Relaxed surfaces of Mo2C (P-31m)

Miller indices refer to the conventional cell with roughly a = 5.2 Å, c = 4.8 Å. A slab's termination, or an adsorbate's site, needn't be the most stable one. Unless it was free, the lattice is the bulk crystal's, which may come from another functional.

A (11-21) slab (30 C and 60 Mo atoms), relaxed in r2SCAN:
90
Lattice="7.0572 0 0 -2.5575 13.8808 0 0 0 26.0104" pbc="T T F"
C -2.542 13.865 7.553
C 0.338 3.652 8.221
C 2.317 5.959 8.212
C -0.929 10.496 8.202
C 0.991 12.881 8.221
Mo -1.126 12.647 8.371
Mo 3.192 1.041 8.509
Mo 5.341 3.639 8.457
Mo 0.165 5.776 8.498
Mo 1.961 7.968 8.464
Mo 4.072 10.489 8.495
Mo 0.566 1.577 8.602
Mo 3.064 13.029 8.609
Mo 2.328 3.951 8.713
Mo 4.373 6.076 8.701
Mo -0.672 8.468 8.702
Mo 1.061 10.854 8.7
C 3.853 2.697 9.498
C 2.564 9.597 9.531
Mo 0.153 3.801 10.485
Mo 2.068 6.102 10.491
Mo -1.107 10.737 10.477
Mo 0.799 13.02 10.48
Mo 5.264 1.485 10.552
Mo 3.996 8.433 10.567
C 0.302 1.697 10.675
C 4.17 6.331 10.701
C -0.964 8.632 10.698
C 2.887 13.267 10.68
Mo 2.389 1.957 10.894
Mo 4.273 4.23 10.902
Mo 1.122 8.904 10.902
Mo 3.011 11.168 10.899
Mo -2.063 13.463 10.918
Mo -0.781 6.528 10.968
C -0.62 12.261 11.834
C 0.668 5.319 11.861
Mo 0.158 1.812 12.792
Mo 4.038 6.453 12.823
Mo -1.117 8.754 12.817
Mo 2.735 13.395 12.792
Mo 2.081 4.146 12.888
Mo 0.797 11.086 12.861
C 2.247 2.047 12.999
C 4.178 4.354 13.011
C 0.974 8.985 13.01
C 2.895 11.297 13
Mo 4.345 2.255 13.122
Mo 3.071 9.196 13.149
Mo -0.789 4.59 13.219
Mo 1.133 6.887 13.218
Mo -2.072 11.528 13.194
Mo -0.17 13.829 13.188
C 5.757 1.082 14.149
C 4.489 8.021 14.176
Mo -2.408 13.755 15.042
Mo 2.153 2.171 15.108
Mo 4.037 4.445 15.117
Mo -1.126 6.819 15.093
Mo 0.857 9.114 15.112
Mo 2.746 11.378 15.108
C 2.256 0.07 15.309
C 6.124 4.704 15.336
C 0.981 7.015 15.331
C 4.833 11.651 15.312
Mo -0.128 11.849 15.443
Mo 4.358 0.299 15.519
Mo 6.273 2.6 15.525
Mo 1.162 4.916 15.458
Mo 3.069 7.262 15.53
Mo 4.975 9.545 15.533
C 2.573 3.704 16.513
C 1.305 10.685 16.479
Mo 2.053 0.326 17.31
Mo 4.098 2.45 17.297
Mo 2.807 9.428 17.31
Mo 4.54 11.814 17.309
Mo 5.86 4.824 17.408
Mo 0.804 7.253 17.401
Mo 6.261 0.625 17.512
Mo 3.234 5.361 17.502
Mo -0.204 9.793 17.515
Mo 1.907 12.315 17.546
Mo 1.085 2.762 17.554
Mo 4.995 7.635 17.639
C 4.109 0.442 17.798
C 6.088 2.749 17.789
C 2.877 7.402 17.789
C 4.797 9.786 17.808
C -0.647 6.417 18.457

A (11-21) slab (15 C and 30 Mo atoms), relaxed in r2SCAN with the first 18 atoms held:
45
Lattice="7.0572 0 0 1.2788 6.9404 0 0 0 25.0546" pbc="T T F"
Mo 3.364 0.843 10.532
Mo 1.439 3.156 10.532
Mo 6.569 5.47 10.532
C 5.455 0.624 10.719
C 1.602 5.251 10.719
Mo 0.488 0.406 10.906
Mo 5.619 2.72 10.906
Mo 3.693 5.033 10.906
C 1.926 1.604 11.862
Mo 5.291 0.488 12.818
Mo 3.364 2.801 12.818
Mo 1.438 5.115 12.818
C 5.455 2.583 13.005
C 3.529 4.896 13.005
Mo 2.414 0.051 13.192
Mo 0.488 2.364 13.192
Mo 5.619 4.678 13.192
C 7.057 5.876 14.148
C 0.031 0.026 7.563
C 3.568 0.995 8.256
C 1.625 3.329 8.256
Mo 1.459 1.215 8.403
Mo 6.61 3.381 8.489
Mo 4.523 5.888 8.489
Mo 5.64 0.86 8.629
Mo 1.868 5.391 8.629
Mo 3.627 3.02 8.729
C 5.127 4.269 9.555
Mo 0.153 0.128 15.088
Mo 5.307 2.496 15.116
Mo 3.416 4.767 15.116
C 7.394 2.232 15.319
C 3.535 6.867 15.319
Mo 2.434 2.026 15.455
Mo 7.548 4.34 15.519
Mo 5.636 6.637 15.519
C 3.865 3.218 16.512
Mo 7.125 2.104 17.324
Mo 5.393 4.49 17.286
Mo 3.36 6.626 17.324
Mo 4.5 1.574 17.545
Mo 2.363 4.14 17.545
Mo 7.575 6.307 17.51
C 7.375 4.15 17.798
C 5.418 6.501 17.798

A (10-11) slab (12 C and 24 Mo atoms), relaxed in r2SCAN:
36
Lattice="5.2141 0 0 2.607 6.558 0 0 0 27.1429" pbc="T T F"
Mo 6.861 6.422 7.534
C 2.476 0.732 7.863
Mo 3.474 2.591 8.178
C 5.296 3.483 8.444
Mo 4.44 5.383 8.572
Mo 0.89 1.576 8.912
C 2.607 6.221 9.236
Mo 1.739 4.291 9.421
Mo 3.475 0.582 10.02
Mo 4.331 3.28 10.568
Mo 3.533 6.023 11.095
C 2.588 4.143 11.377
Mo 1.723 2.245 11.616
C 2.609 0.345 11.935
Mo 6.104 5.002 12.266
C 5.225 3.114 12.497
Mo 4.337 1.211 12.744
Mo 3.482 3.967 13.303
Mo 1.732 0.161 13.84
Mo 6.091 2.917 14.398
C 5.203 1.014 14.646
Mo 6.931 5.685 14.877
C 2.605 3.784 15.208
Mo 3.491 1.883 15.526
C 5.233 6.544 15.766
Mo 4.288 4.664 16.047
Mo 0.883 0.849 16.575
Mo 1.739 3.547 17.123
Mo 6.082 6.395 17.721
C 5.215 4.465 17.907
Mo 4.324 2.552 18.231
Mo 3.382 5.303 18.571
C 5.132 0.646 18.699
Mo 1.74 1.537 18.965
C 2.738 3.396 19.28
Mo 6.175 4.264 19.609

A (0001) slab (18 C and 36 Mo atoms), relaxed in r2SCAN:
54
Lattice="5.2141 0 0 0 9.031 0 0 0 28.8475" pbc="T T F"
C 5.213 0 7.51
Mo 4.357 1.479 8.536
Mo 4.357 7.552 8.536
Mo 1.689 0 8.555
Mo 1.797 3.137 8.595
Mo 4.264 4.516 8.617
Mo 1.797 5.894 8.595
C 2.579 1.534 9.636
C 0.021 3.026 9.634
C 0.021 6.005 9.634
C 2.579 7.497 9.636
Mo 3.477 0 10.842
Mo 0.848 1.499 10.845
Mo 0.848 7.532 10.845
Mo 3.474 3.023 10.875
Mo 0.884 4.516 10.876
Mo 3.474 6.008 10.875
C 5.205 0 12.051
C 2.617 4.516 12.079
Mo 1.754 0 13.198
Mo 4.335 1.523 13.202
Mo 1.727 2.993 13.217
Mo 4.367 4.516 13.224
Mo 1.727 6.038 13.217
Mo 4.335 7.508 13.202
C 2.606 1.506 14.418
C 0.001 3.01 14.429
C 0.001 6.021 14.429
C 2.606 7.526 14.418
Mo 3.454 0 15.623
Mo 0.88 1.522 15.63
Mo 3.486 2.993 15.645
Mo 0.853 4.516 15.649
Mo 3.486 6.038 15.645
Mo 0.88 7.509 15.63
C 5.204 0 16.769
C 2.616 4.516 16.796
Mo 1.723 0 17.971
Mo 4.347 1.493 17.973
Mo 1.759 3.017 18.002
Mo 4.345 4.516 18.006
Mo 1.759 6.014 18.002
Mo 4.347 7.538 17.973
C 2.586 1.49 19.213
C 0.028 2.982 19.211
C 0.028 6.049 19.211
C 2.586 7.541 19.213
Mo 3.557 0 20.23
Mo 0.81 1.378 20.252
Mo 3.464 3.036 20.311
Mo 0.918 4.516 20.292
Mo 3.464 5.995 20.311
Mo 0.81 7.653 20.252
C 2.609 4.516 21.338

A (21-31) slab (21 C and 42 Mo atoms), relaxed in r2SCAN:
63
Lattice="7.0572 0 0 2.5735 9.877 0 0 0 26.0875" pbc="T T F"
Mo 7.388 4.449 7.654
C 7.388 2.377 7.812
Mo 5.286 2.233 8.098
Mo 2.41 2.513 8.218
C 7.739 6.323 8.247
C 5.436 0.142 8.328
Mo 3.373 0.138 8.538
Mo 0.393 0.522 8.718
Mo 3.857 7.551 9.14
Mo 8.254 8.073 9.134
C 4.204 5.536 9.361
Mo 2.126 5.302 9.491
Mo 6.224 5.769 9.687
C 4.484 9.362 9.799
Mo 7.234 3.034 9.98
C 2.318 3.279 10.079
Mo 4.388 3.593 10.175
Mo 5.289 0.805 10.482
Mo 2.342 1.292 10.78
Mo 5.92 8.421 11.046
C 7.994 8.671 11.133
Mo 3.027 8.977 11.287
C 5.785 2.631 11.439
Mo 4.002 6.222 11.553
C 6.088 6.428 11.691
Mo 8.183 6.673 11.812
Mo 2.107 3.942 12.082
Mo 6.298 4.448 12.373
Mo 7.221 1.693 12.689
C 2.255 1.933 12.784
Mo 4.346 2.199 12.914
C 2.574 5.748 13.044
Mo 7.858 9.297 13.174
C 2.892 9.564 13.303
Mo 4.983 9.803 13.398
Mo 5.907 7.049 13.714
Mo 3.04 7.554 14.005
Mo 4.021 4.823 14.276
C 6.116 5.069 14.397
Mo 8.203 5.275 14.535
C 6.419 8.865 14.648
Mo 2.12 2.52 14.8
C 4.211 2.825 14.955
Mo 6.285 3.076 15.042
Mo 0.232 0.327 15.307
Mo 4.342 0.814 15.605
Mo 7.817 7.903 15.912
C 2.829 8.218 16.008
Mo 4.97 8.462 16.108
C 0.663 2.134 16.289
Mo 5.981 5.728 16.4
Mo 3.021 6.195 16.596
C 8 5.961 16.727
Mo 1.29 3.946 16.947
Mo 3.951 3.424 16.953
Mo 2.181 1.097 17.37
Mo 6.258 1.482 17.549
C 4.194 1.477 17.76
C 4.465 5.173 17.84
Mo 2.737 8.984 17.869
Mo 6.918 9.263 17.99
C 4.816 9.12 18.276
Mo 4.816 7.048 18.433
